Relaxed surfaces of SbTe2 (C2/m)

Miller indices refer to the conventional cell with roughly a = 14.8 Å, b = 4.2 Å, c = 7.7 Å, beta = 124.5°. A slab's termination, or an adsorbate's site, needn't be the most stable one. Unless it was free, the lattice is the bulk crystal's, which may come from another functional.

A (101) slab (10 Sb and 20 Te atoms), relaxed in r2SCAN+D4 with the first 12 atoms held:
30
Lattice="4.2955 0 0 0 20.4799 0 0 0 26.8503" pbc="T T F"
Te 0 20.344 11.38
Te 0 9.81 11.738
Sb 2.148 18.227 12.089
Sb 2.148 7.724 12.462
Te 0 16.142 12.813
Te 0 5.607 13.171
Te 2.148 12.84 13.679
Te 2.148 2.306 14.037
Sb 0 10.723 14.388
Sb 0 0.22 14.761
Te 2.148 8.637 15.112
Te 2.148 18.583 15.47
Te 0 4.406 7.201
Sb 2.148 2.281 7.952
Te 0 0.117 8.633
Te 2.148 7.318 9.207
Te 2.148 17.291 9.464
Sb 0 5.388 9.803
Sb 0 15.152 10.214
Te 2.148 3.17 10.554
Te 2.148 13.035 10.921
Te 0 5.412 15.929
Te 0 15.277 16.296
Sb 2.148 3.295 16.637
Sb 2.148 13.059 17.047
Te 0 1.156 17.386
Te 0 11.129 17.643
Te 2.148 18.33 18.218
Sb 0 16.166 18.898
Te 2.148 14.041 19.649
